Relaxed structures from a DFT study of Co(CO)2 adsorbed on Co/Si-terminated CoSi2(110)

They can include metastable forms and reference structures, such as a clean host or a free molecule. Learned potentials proposed many of the starting structures, and made any amorphous part.

A slab (C2Co31O2Si60), relaxed in rev-vdW-DF2 with the first 54 atoms held:
95
Lattice="11.3475 0 0 -3.7825 10.6985 0 0 0 25" pbc="T T F"
Co 0 0 6
Si 6.935 0.446 6
Si 9.456 1.337 6
Co 5.043 1.783 6
Si 0.63 2.229 6
Si 3.152 3.12 6
Co -1.261 3.566 6
Si 5.674 4.012 6
Si 8.195 4.904 6
Co 3.783 5.349 6
Si -0.63 5.795 6
Si 1.891 6.687 6
Co -2.522 7.132 6
Si 4.413 7.578 6
Si 6.935 8.47 6
Co 2.522 8.915 6
Si -1.891 9.361 6
Si 0.63 10.253 6
Si 1.261 0.446 7.891
Co 8.195 0.892 7.891
Si 3.783 1.337 7.891
Si 6.304 2.229 7.891
Co 1.891 2.675 7.891
Si 8.826 3.12 7.891
Si 0 4.012 7.891
Co 6.935 4.458 7.891
Si 2.522 4.904 7.891
Si 5.043 5.795 7.891
Co 0.63 6.241 7.891
Si 7.565 6.687 7.891
Si -1.261 7.578 7.891
Co 5.674 8.024 7.891
Si 1.261 8.47 7.891
Si 3.782 9.361 7.891
Co -0.63 9.807 7.891
Si 6.304 10.253 7.891
Co 0 0 9.783
Si 6.935 0.446 9.783
Si 9.456 1.337 9.783
Co 5.043 1.783 9.783
Si 0.63 2.229 9.783
Si 3.152 3.12 9.783
Co -1.261 3.566 9.783
Si 5.674 4.012 9.783
Si 8.195 4.904 9.783
Co 3.783 5.349 9.783
Si -0.63 5.795 9.783
Si 1.891 6.687 9.783
Co -2.522 7.132 9.783
Si 4.413 7.578 9.783
Si 6.935 8.47 9.783
Co 2.522 8.915 9.783
Si -1.891 9.361 9.783
Si 0.63 10.253 9.783
Co 1.873 2.668 11.607
Co 0.639 6.259 11.602
Co -0.622 9.797 11.611
Si 6.361 10.268 11.617
Si 1.27 0.436 11.696
Si 3.779 1.347 11.679
Si 6.295 2.219 11.691
Si 8.835 3.108 11.688
Si -0.007 4.029 11.7
Co 6.94 4.459 11.679
Si 2.524 4.891 11.683
Si 5.027 5.796 11.692
Si 7.565 6.699 11.69
Si -1.267 7.572 11.707
Si 1.268 8.475 11.73
Si 3.674 9.326 11.685
Co 8.2 0.814 11.755
Co 5.625 8.084 11.757
Si 9.546 1.423 13.528
Si 3.08 3.093 13.541
Si 5.616 3.994 13.5
Si 8.247 4.923 13.508
Si 7.056 8.454 13.526
Co 7.543 10.684 13.529
Si 6.812 0.459 13.559
Co 5.007 1.791 13.568
Si 0.691 2.243 13.556
Co -1.247 3.593 13.572
Co 3.758 5.319 13.57
Si -0.543 5.821 13.579
Si 1.821 6.596 13.555
Co -2.492 7.124 13.579
Si 4.319 7.491 13.554
Si -1.821 9.396 13.585
Si 0.513 10.283 13.56
Co 2.459 8.895 13.736
Co 5.037 9.807 13.77
C 2.039 8.756 15.457
C 5.129 9.824 15.518
O 1.777 8.665 16.577
O 5.177 9.831 16.67

A slab (C2Co31O2Si60), relaxed in rev-vdW-DF2 with the first 54 atoms held:
95
Lattice="11.3475 0 0 -3.7825 10.6985 0 0 0 25" pbc="T T F"
Co 0 0 6
Si 6.935 0.446 6
Si 9.456 1.337 6
Co 5.043 1.783 6
Si 0.63 2.229 6
Si 3.152 3.12 6
Co -1.261 3.566 6
Si 5.674 4.012 6
Si 8.195 4.904 6
Co 3.783 5.349 6
Si -0.63 5.795 6
Si 1.891 6.687 6
Co -2.522 7.132 6
Si 4.413 7.578 6
Si 6.935 8.47 6
Co 2.522 8.915 6
Si -1.891 9.361 6
Si 0.63 10.253 6
Si 1.261 0.446 7.891
Co 8.195 0.892 7.891
Si 3.783 1.337 7.891
Si 6.304 2.229 7.891
Co 1.891 2.675 7.891
Si 8.826 3.12 7.891
Si 0 4.012 7.891
Co 6.935 4.458 7.891
Si 2.522 4.904 7.891
Si 5.043 5.795 7.891
Co 0.63 6.241 7.891
Si 7.565 6.687 7.891
Si -1.261 7.578 7.891
Co 5.674 8.024 7.891
Si 1.261 8.47 7.891
Si 3.782 9.361 7.891
Co -0.63 9.807 7.891
Si 6.304 10.253 7.891
Co 0 0 9.783
Si 6.935 0.446 9.783
Si 9.456 1.337 9.783
Co 5.043 1.783 9.783
Si 0.63 2.229 9.783
Si 3.152 3.12 9.783
Co -1.261 3.566 9.783
Si 5.674 4.012 9.783
Si 8.195 4.904 9.783
Co 3.783 5.349 9.783
Si -0.63 5.795 9.783
Si 1.891 6.687 9.783
Co -2.522 7.132 9.783
Si 4.413 7.578 9.783
Si 6.935 8.47 9.783
Co 2.522 8.915 9.783
Si -1.891 9.361 9.783
Si 0.63 10.253 9.783
Co 8.198 0.894 11.645
Co 0.628 6.239 11.645
Co 5.677 8.02 11.642
Co -0.634 9.811 11.642
Si 1.245 0.45 11.692
Si 3.808 1.338 11.709
Si 6.285 2.216 11.709
Co 1.914 2.68 11.654
Si 8.829 3.132 11.684
Si -0.003 4 11.684
Co 6.912 4.452 11.654
Si 2.541 4.916 11.709
Si 5.018 5.795 11.709
Si 7.581 6.683 11.692
Si -1.268 7.579 11.691
Si 1.269 8.475 11.691
Si 3.775 9.356 11.691
Si 6.311 10.252 11.691
Si 6.911 0.443 13.506
Si 9.46 1.337 13.513
Si -0.634 5.795 13.513
Si 1.915 6.69 13.506
Si 4.398 7.572 13.512
Si 6.935 8.463 13.517
Si -1.892 9.368 13.517
Si 0.645 10.259 13.512
Co 5.044 1.784 13.617
Si 0.617 2.222 13.554
Si 3.003 3.065 13.589
Co -1.261 3.566 13.55
Si 5.823 4.067 13.589
Si 8.209 4.91 13.554
Co 3.782 5.349 13.617
Co -2.512 7.14 13.567
Co 2.522 8.915 13.568
Co 7.556 10.691 13.567
Co 4.413 3.566 15.211
C 4.873 2.225 16.264
C 3.953 4.907 16.264
O 5.16 1.384 17.004
O 3.667 5.748 17.004

A slab (C2Co31O2Si60), relaxed in rev-vdW-DF2 with the first 54 atoms held:
95
Lattice="11.3475 0 0 -3.7825 10.6985 0 0 0 25" pbc="T T F"
Co 0 0 6
Si 6.935 0.446 6
Si 9.456 1.337 6
Co 5.043 1.783 6
Si 0.63 2.229 6
Si 3.152 3.12 6
Co -1.261 3.566 6
Si 5.674 4.012 6
Si 8.195 4.904 6
Co 3.783 5.349 6
Si -0.63 5.795 6
Si 1.891 6.687 6
Co -2.522 7.132 6
Si 4.413 7.578 6
Si 6.935 8.47 6
Co 2.522 8.915 6
Si -1.891 9.361 6
Si 0.63 10.253 6
Si 1.261 0.446 7.891
Co 8.195 0.892 7.891
Si 3.783 1.337 7.891
Si 6.304 2.229 7.891
Co 1.891 2.675 7.891
Si 8.826 3.12 7.891
Si 0 4.012 7.891
Co 6.935 4.458 7.891
Si 2.522 4.904 7.891
Si 5.043 5.795 7.891
Co 0.63 6.241 7.891
Si 7.565 6.687 7.891
Si -1.261 7.578 7.891
Co 5.674 8.024 7.891
Si 1.261 8.47 7.891
Si 3.782 9.361 7.891
Co -0.63 9.807 7.891
Si 6.304 10.253 7.891
Co 0 0 9.783
Si 6.935 0.446 9.783
Si 9.456 1.337 9.783
Co 5.043 1.783 9.783
Si 0.63 2.229 9.783
Si 3.152 3.12 9.783
Co -1.261 3.566 9.783
Si 5.674 4.012 9.783
Si 8.195 4.904 9.783
Co 3.783 5.349 9.783
Si -0.63 5.795 9.783
Si 1.891 6.687 9.783
Co -2.522 7.132 9.783
Si 4.413 7.578 9.783
Si 6.935 8.47 9.783
Co 2.522 8.915 9.783
Si -1.891 9.361 9.783
Si 0.63 10.253 9.783
Co 8.193 0.89 11.643
Co 1.895 2.67 11.644
Co 6.931 4.461 11.64
Co 0.633 6.243 11.648
Si 1.235 0.445 11.709
Si 3.799 1.333 11.692
Si 6.297 2.23 11.69
Si 8.833 3.126 11.691
Si -0.008 4.006 11.691
Si 2.529 4.902 11.69
Si 5.028 5.799 11.691
Si 7.59 6.686 11.709
Si -1.281 7.566 11.71
Co 5.697 8.03 11.653
Si 1.264 8.482 11.684
Si 3.78 9.35 11.684
Co -0.653 9.801 11.655
Si 6.324 10.265 11.709
Si 6.935 0.447 13.514
Si 9.477 1.339 13.507
Si 0.613 2.221 13.511
Si 3.158 3.115 13.515
Si 5.677 4.019 13.518
Si 8.206 4.908 13.514
Si -0.659 5.79 13.504
Si 1.901 6.688 13.51
Co 2.523 8.917 13.55
Co 5.055 1.79 13.567
Co 10.085 3.566 13.569
Co 3.776 5.341 13.566
Co 8.824 7.132 13.617
Si 4.402 7.572 13.555
Si 6.783 8.415 13.591
Si -1.744 9.417 13.588
Si 0.646 10.26 13.552
Co 7.563 10.697 13.616
Co -3.15 8.916 15.212
C -2.67 7.579 16.26
C -3.612 10.254 16.267
O -0.117 0.396 17.008
O -2.365 6.743 16.998

A slab (C2Co31O2Si60), relaxed in rev-vdW-DF2 with the first 54 atoms held:
95
Lattice="11.3475 0 0 -3.7825 10.6985 0 0 0 25" pbc="T T F"
Co 0 0 6
Si 6.935 0.446 6
Si 9.456 1.337 6
Co 5.043 1.783 6
Si 0.63 2.229 6
Si 3.152 3.12 6
Co -1.261 3.566 6
Si 5.674 4.012 6
Si 8.195 4.904 6
Co 3.783 5.349 6
Si -0.63 5.795 6
Si 1.891 6.687 6
Co -2.522 7.132 6
Si 4.413 7.578 6
Si 6.935 8.47 6
Co 2.522 8.915 6
Si -1.891 9.361 6
Si 0.63 10.253 6
Si 1.261 0.446 7.891
Co 8.195 0.892 7.891
Si 3.783 1.337 7.891
Si 6.304 2.229 7.891
Co 1.891 2.675 7.891
Si 8.826 3.12 7.891
Si 0 4.012 7.891
Co 6.935 4.458 7.891
Si 2.522 4.904 7.891
Si 5.043 5.795 7.891
Co 0.63 6.241 7.891
Si 7.565 6.687 7.891
Si -1.261 7.578 7.891
Co 5.674 8.024 7.891
Si 1.261 8.47 7.891
Si 3.782 9.361 7.891
Co -0.63 9.807 7.891
Si 6.304 10.253 7.891
Co 0 0 9.783
Si 6.935 0.446 9.783
Si 9.456 1.337 9.783
Co 5.043 1.783 9.783
Si 0.63 2.229 9.783
Si 3.152 3.12 9.783
Co -1.261 3.566 9.783
Si 5.674 4.012 9.783
Si 8.195 4.904 9.783
Co 3.783 5.349 9.783
Si -0.63 5.795 9.783
Si 1.891 6.687 9.783
Co -2.522 7.132 9.783
Si 4.413 7.578 9.783
Si 6.935 8.47 9.783
Co 2.522 8.915 9.783
Si -1.891 9.361 9.783
Si 0.63 10.253 9.783
Co 1.908 2.662 11.638
Co 6.908 4.501 11.643
Co 0.604 6.181 11.601
Co 5.683 8.041 11.609
Co -0.583 9.784 11.607
Si 1.314 0.425 11.675
Si 3.814 1.322 11.72
Si 6.29 2.259 11.659
Si 8.805 3.146 11.658
Si -0.025 3.956 11.726
Si 2.52 4.9 11.698
Si 5.004 5.835 11.682
Si 7.579 6.725 11.693
Si -1.265 7.56 11.705
Si 1.263 8.401 11.686
Si 3.785 9.333 11.697
Si 6.333 10.245 11.702
Co 8.166 0.929 11.801
Si 6.771 0.173 13.54
Si 9.727 1.261 13.513
Si 5.589 4.062 13.482
Si 8.182 4.923 13.507
Co 2.542 8.657 13.548
Co -3.631 10.596 13.54
Co 5.114 1.805 13.559
Si 0.714 2.206 13.585
Si 3.155 3.147 13.559
Co 10.001 3.526 13.572
Co 3.725 5.462 13.577
Si -0.646 5.763 13.56
Si 1.653 6.523 13.633
Co -2.524 7.157 13.582
Si 4.588 7.621 13.607
Si 6.891 8.436 13.574
Si -1.687 9.349 13.601
Si 0.632 10.147 13.6
Co 7.82 1.891 14.505
C 7.241 3.157 15.643
C 8.287 0.77 15.742
O 8.566 0.082 16.629
O 6.965 3.748 16.602

A slab (C2Co31O2Si60), relaxed in rev-vdW-DF2 with the first 54 atoms held:
95
Lattice="11.3475 0 0 -3.7825 10.6985 0 0 0 25" pbc="T T F"
Co 0 0 6
Si 6.935 0.446 6
Si 9.456 1.337 6
Co 5.043 1.783 6
Si 0.63 2.229 6
Si 3.152 3.12 6
Co -1.261 3.566 6
Si 5.674 4.012 6
Si 8.195 4.904 6
Co 3.783 5.349 6
Si -0.63 5.795 6
Si 1.891 6.687 6
Co -2.522 7.132 6
Si 4.413 7.578 6
Si 6.935 8.47 6
Co 2.522 8.915 6
Si -1.891 9.361 6
Si 0.63 10.253 6
Si 1.261 0.446 7.891
Co 8.195 0.892 7.891
Si 3.783 1.337 7.891
Si 6.304 2.229 7.891
Co 1.891 2.675 7.891
Si 8.826 3.12 7.891
Si 0 4.012 7.891
Co 6.935 4.458 7.891
Si 2.522 4.904 7.891
Si 5.043 5.795 7.891
Co 0.63 6.241 7.891
Si 7.565 6.687 7.891
Si -1.261 7.578 7.891
Co 5.674 8.024 7.891
Si 1.261 8.47 7.891
Si 3.782 9.361 7.891
Co -0.63 9.807 7.891
Si 6.304 10.253 7.891
Co 0 0 9.783
Si 6.935 0.446 9.783
Si 9.456 1.337 9.783
Co 5.043 1.783 9.783
Si 0.63 2.229 9.783
Si 3.152 3.12 9.783
Co -1.261 3.566 9.783
Si 5.674 4.012 9.783
Si 8.195 4.904 9.783
Co 3.783 5.349 9.783
Si -0.63 5.795 9.783
Si 1.891 6.687 9.783
Co -2.522 7.132 9.783
Si 4.413 7.578 9.783
Si 6.935 8.47 9.783
Co 2.522 8.915 9.783
Si -1.891 9.361 9.783
Si 0.63 10.253 9.783
Co 1.885 2.675 11.645
Co 0.638 6.217 11.624
Co -0.639 9.837 11.612
Si 1.25 0.453 11.688
Co 8.192 0.869 11.688
Si 3.785 1.358 11.671
Si 6.305 2.23 11.69
Si 8.84 3.116 11.701
Si -0.008 4.002 11.69
Co 6.953 4.469 11.664
Si 2.537 4.89 11.672
Si 5.035 5.792 11.689
Si 7.585 6.705 11.709
Si -1.252 7.589 11.666
Co 5.66 8.028 11.691
Si 1.245 8.465 11.671
Si 3.744 9.342 11.732
Si 6.332 10.252 11.705
Si 6.885 0.394 13.533
Si 9.514 1.346 13.513
Si 0.656 2.237 13.548
Si 3.153 3.117 13.53
Si 5.645 4.001 13.509
Si 8.244 4.936 13.522
Si 4.348 7.583 13.54
Si 6.975 8.477 13.526
Si 0.534 10.289 13.55
Co 5.036 1.772 13.552
Co -1.237 3.582 13.576
Co 3.77 5.345 13.556
Si -0.565 5.822 13.586
Si 1.849 6.582 13.555
Co -2.452 7.173 13.56
Si -1.796 9.39 13.595
Co -3.736 10.691 13.584
Co 2.39 8.866 13.663
Co 0.164 8.042 14.592
C 1.73 8.615 15.479
C -0.742 7.7 16.061
O 2.158 8.767 16.563
O -1.281 7.493 17.059
